Relaxed structures: Fm-3m RbH(110) on R-3c Al2O3(0001)

4 cells of RbH(110) on 5 of Al2O3(0001), with [1-10] along [10-10]; the film is strained by −0.4% and −2.4% in the plane and +1.1% along its normal. The learned potential PET-MAD placed the film on the substrate, for up to three pairs of terminations. DFT then relaxed up to 6 Å on each side of the interface, with the rest of the substrate held and the rest of the film rigid, and the same atoms of each slab alone.

The interface (80 Al, 36 H, 120 O and 36 Rb atoms), relaxed in r2SCAN+rVV10:
272
Lattice="0 8.2256 0 -11.8726 -4.1128 0 0 0 48" pbc="T T F"
Al -7.123 -1.37 6.573
Al -9.498 2.742 6.573
Al -4.748 2.742 6.573
Al 0.001 2.742 6.573
Al -2.374 6.855 6.573
O -11.069 -2.845 6.766
O -8.802 -1.332 6.765
O -4.053 -1.332 6.765
O -10.998 0.062 6.766
O -6.249 0.062 6.766
O -1.5 0.062 6.766
O -8.694 1.268 6.766
O -3.945 1.268 6.766
O -11.176 2.781 6.765
O -6.427 2.781 6.765
O -1.678 2.781 6.765
O -8.623 4.175 6.766
O -3.874 4.175 6.766
O -6.32 5.381 6.766
O -1.571 5.381 6.766
Al -9.498 -2.743 7.648
Al -7.123 1.37 7.648
Al -2.374 1.37 7.648
Al -4.749 5.483 7.648
Al 0 5.483 7.648
Al -9.498 0 7.912
Al -4.749 0 7.912
Al 0 0 7.912
Al -7.123 4.112 7.912
Al -2.374 4.112 7.912
O -8.02 -2.742 8.914
O -10.239 -1.463 8.912
O -5.489 -1.463 8.912
O -7.861 0.089 8.913
O -3.112 0.089 8.913
O -10.395 1.371 8.914
O -5.646 1.371 8.914
O -0.896 1.371 8.914
O -7.864 2.649 8.912
O -3.115 2.649 8.912
O -10.235 4.202 8.913
O -5.486 4.202 8.913
O -0.737 4.202 8.913
O -3.271 5.484 8.914
O -0.74 6.762 8.912
Al -7.123 -1.372 9.787
Al -9.498 2.741 9.787
Al -4.749 2.741 9.787
Al 0 2.741 9.787
Al -2.374 6.854 9.787
Al -9.498 -2.742 10.244
Al -7.124 1.371 10.244
Al -2.375 1.371 10.244
Al -4.749 5.484 10.244
Al 0 5.484 10.244
O -11.145 -2.631 11.09
O -8.578 -1.371 11.09
O -11.145 -0.111 11.09
O -6.396 -0.111 11.09
O -1.647 -0.111 11.09
O -8.771 1.482 11.09
O -4.022 1.482 11.09
O -10.953 2.742 11.09
O -6.203 2.742 11.09
O -1.454 2.742 11.09
O -8.771 4.001 11.09
O -4.022 4.001 11.09
O -6.396 5.595 11.09
O -1.647 5.595 11.09
O -3.829 6.855 11.09
Al -9.498 0 11.928
Al -4.749 0 11.928
Al 0 0 11.928
Al -7.124 4.113 11.928
Al -2.374 4.113 11.928
Al -7.124 -1.371 12.41
Al -9.498 2.742 12.41
Al -4.749 2.742 12.41
Al 0 2.742 12.41
Al -2.374 6.855 12.41
O -10.225 -1.259 13.248
O -5.476 -1.259 13.248
O -8.044 0 13.248
O -3.295 0 13.248
O -10.225 1.26 13.248
O -5.476 1.26 13.248
O -0.727 1.259 13.248
O -7.851 2.853 13.248
O -3.102 2.853 13.248
O -10.418 4.113 13.248
O -5.669 4.113 13.248
O -0.92 4.113 13.248
O -7.851 5.372 13.248
O -3.102 5.372 13.248
O -0.727 6.966 13.248
Al -9.498 -2.742 14.086
Al -7.124 1.371 14.086
Al -2.374 1.371 14.086
Al -4.749 5.484 14.086
Al 0 5.484 14.086
Al -9.498 0 14.569
Al -4.749 0 14.569
Al 0 0 14.569
Al -7.124 4.113 14.569
Al -2.374 4.113 14.569
O -10.953 -2.742 15.407
O -8.771 -1.482 15.407
O -11.145 0.111 15.407
O -6.396 0.111 15.407
O -1.647 0.111 15.407
O -8.578 1.371 15.407
O -3.829 1.371 15.407
O -11.145 2.631 15.407
O -6.396 2.63 15.407
O -1.647 2.631 15.407
O -8.771 4.224 15.407
O -4.022 4.224 15.407
O -6.203 5.484 15.407
O -1.454 5.484 15.407
O -4.022 6.743 15.407
Al -7.124 -1.371 16.245
Al -9.498 2.742 16.245
Al -4.749 2.742 16.245
Al 0 2.742 16.245
Al -2.374 6.855 16.245
Al -9.498 -2.742 16.728
Al -7.124 1.371 16.728
Al -2.374 1.371 16.728
Al -4.749 5.484 16.728
Al 0 5.484 16.728
O -7.851 -2.631 17.566
O -10.418 -1.371 17.566
O -5.669 -1.371 17.566
O -7.851 -0.111 17.566
O -3.102 -0.111 17.566
O -10.225 1.482 17.566
O -5.476 1.482 17.566
O -0.727 1.482 17.566
O -8.044 2.742 17.566
O -3.295 2.742 17.566
O -10.225 4.001 17.566
O -5.476 4.001 17.566
O -0.727 4.001 17.566
O -3.102 5.595 17.566
O -0.92 6.855 17.566
Al -9.52 -0.025 18.43
Al -4.762 -0.025 18.425
Al -0.014 0.029 18.428
Al -7.111 4.14 18.448
Al -2.34 4.114 18.434
Al -9.496 2.737 18.762
Al -4.738 2.737 18.766
Al -7.13 -1.36 18.915
Al -0.005 2.743 18.918
Al -2.367 6.854 18.914
O -11.124 -2.85 19.725
O -8.787 -1.257 19.737
O -4.036 -1.262 19.721
O -10.963 0.008 19.734
O -6.218 0.011 19.735
O -1.437 0.005 19.723
O -1.657 2.841 19.732
O -6.409 5.372 19.735
O -1.645 5.362 19.732
O -8.77 1.363 19.809
O -4.026 1.361 19.801
O -11.018 2.805 19.819
O -6.285 2.818 19.816
O -8.625 4.053 19.79
O -3.922 4.054 19.813
Al -9.533 -2.694 20.788
Al -7.109 1.324 20.842
Al -2.328 1.374 20.799
Al -0.021 5.444 20.824
Al -4.754 5.526 20.783
Al -4.739 -0.032 21.042
Al -9.53 -0.045 21.055
Al -0.017 0.028 21.058
Al -2.345 4.12 21.066
Al -7.128 4.156 21.101
Al -9.519 2.732 21.304
Al -4.756 2.75 21.319
O -8 -2.741 21.893
O -10.256 -1.416 21.939
O -5.465 -1.412 21.92
O -7.932 0.055 21.901
O -3.143 0.059 21.851
O -10.347 1.318 21.889
O -5.583 1.322 21.884
O -0.859 1.342 21.905
O -7.868 2.706 21.874
O -3.111 2.708 21.893
O -10.275 4.197 21.867
O -5.53 4.207 21.893
O -0.796 4.187 21.926
O -3.223 5.471 21.867
O -0.704 6.816 21.855
Al -2.322 6.86 22.445
Al -7.108 -1.359 22.477
Al -0.041 2.747 22.519
H -7.11 -1.46 24.128
H -2.369 6.873 24.083
H -0.02 2.637 24.153
Rb -9.504 -2.997 24.313
Rb -8.873 1.249 24.299
Rb -3.913 1.236 24.307
Rb -4.532 5.097 24.301
H -6.377 1.684 25.284
Rb -0.89 7.559 26.338
H -9.729 3.416 26.523
Rb -0.73 3.584 26.542
H -9.626 -0.699 26.587
H -3.642 3.557 26.593
H -3.785 -0.697 26.675
Rb -6.674 -0.532 26.789
Rb -6.741 3.567 26.971
H -0.8 1.438 28.513
Rb -3.776 1.456 28.627
H -0.75 5.608 28.595
Rb -9.738 -2.682 28.7
Rb -9.694 1.43 28.682
Rb -3.701 5.58 28.742
H -6.752 1.489 28.846
H -6.725 5.627 28.823
H -9.696 -0.591 30.843
Rb -6.728 -0.591 30.843
H -3.76 -0.591 30.843
H -9.696 3.522 30.843
Rb -6.728 3.522 30.843
H -3.76 3.522 30.843
Rb -0.791 3.522 30.843
Rb -0.791 7.634 30.843
Rb -9.696 -2.647 32.973
Rb -9.696 1.465 32.973
H -6.728 1.465 32.973
Rb -3.76 1.465 32.973
H -0.791 1.465 32.973
H -6.728 5.578 32.973
Rb -3.76 5.578 32.973
H -0.791 5.578 32.973
H -9.696 -0.591 35.104
Rb -6.728 -0.591 35.104
H -3.76 -0.591 35.104
H -9.696 3.522 35.104
Rb -6.728 3.522 35.104
H -3.76 3.522 35.104
Rb -0.791 3.522 35.104
Rb -0.791 7.634 35.104
Rb -9.713 -2.648 37.241
Rb -9.713 1.465 37.241
H -6.74 1.465 37.174
Rb -3.777 1.465 37.241
H -0.803 1.465 37.174
H -6.74 5.577 37.174
Rb -3.777 5.578 37.241
H -0.803 5.577 37.174
Rb -6.722 -0.583 39.343
Rb -6.722 3.53 39.343
Rb -0.786 3.53 39.343
Rb -0.786 7.643 39.343
H -9.702 -0.594 39.455
H -3.765 -0.594 39.455
H -9.702 3.518 39.455
H -3.765 3.518 39.455
H -6.732 1.48 41.303
H -0.795 1.48 41.303
H -6.732 5.593 41.303
H -0.795 5.593 41.303
Rb -9.698 -2.649 41.465
Rb -9.698 1.464 41.465
Rb -3.761 1.464 41.465
Rb -3.761 5.577 41.465

The strained slab of Fm-3m RbH(110) alone (36 H and 36 Rb atoms), relaxed in r2SCAN+rVV10:
72
Lattice="0 8.2256 0 -11.8726 -4.1128 0 0 0 30.24" pbc="T T F"
Rb -3.755 5.563 6.648
Rb -9.71 -2.659 6.654
Rb -9.683 1.453 6.656
Rb -3.744 1.453 6.659
H -6.71 1.469 6.81
H -0.791 1.468 6.809
H -6.736 5.586 6.798
H -0.778 5.592 6.798
H -3.754 -0.602 8.645
H -9.7 3.517 8.646
H -3.758 3.518 8.64
H -9.695 -0.595 8.655
Rb -6.725 -0.594 8.757
Rb -6.722 3.527 8.757
Rb -0.785 3.526 8.759
Rb -0.793 7.635 8.758
Rb -9.699 1.469 10.848
Rb -3.752 5.577 10.846
Rb -9.694 -2.65 10.853
H -6.734 1.457 10.918
Rb -3.765 1.472 10.855
H -0.798 1.461 10.917
H -6.726 5.567 10.921
H -0.799 5.575 10.92
H -9.689 -0.597 12.969
Rb -6.721 -0.597 12.969
H -3.753 -0.597 12.969
H -9.689 3.516 12.969
Rb -6.721 3.516 12.969
H -3.753 3.516 12.969
Rb -0.785 3.516 12.969
Rb -0.785 7.629 12.969
Rb -9.689 -2.653 15.1
Rb -9.689 1.46 15.1
H -6.721 1.46 15.1
Rb -3.753 1.46 15.1
H -0.785 1.46 15.1
H -6.721 5.572 15.1
Rb -3.753 5.572 15.1
H -0.785 5.572 15.1
H -9.689 -0.597 17.23
Rb -6.721 -0.597 17.23
H -3.753 -0.597 17.23
H -9.689 3.516 17.23
Rb -6.721 3.516 17.23
H -3.753 3.516 17.23
Rb -0.785 3.516 17.23
Rb -0.785 7.629 17.23
H -6.733 1.459 19.301
H -0.797 1.459 19.301
H -6.733 5.572 19.301
H -0.797 5.572 19.301
Rb -9.707 -2.654 19.367
Rb -9.707 1.459 19.367
Rb -3.77 1.459 19.367
Rb -3.77 5.572 19.367
Rb -6.715 -0.588 21.47
Rb -6.715 3.524 21.47
Rb -0.779 3.524 21.47
Rb -0.779 7.637 21.47
H -9.695 -0.6 21.581
H -3.759 -0.6 21.581
H -9.695 3.513 21.581
H -3.759 3.513 21.581
H -6.725 1.475 23.43
H -0.789 1.475 23.43
H -6.725 5.587 23.43
H -0.789 5.587 23.43
Rb -9.691 -2.655 23.592
Rb -9.691 1.458 23.592
Rb -3.755 1.458 23.592
Rb -3.755 5.571 23.592
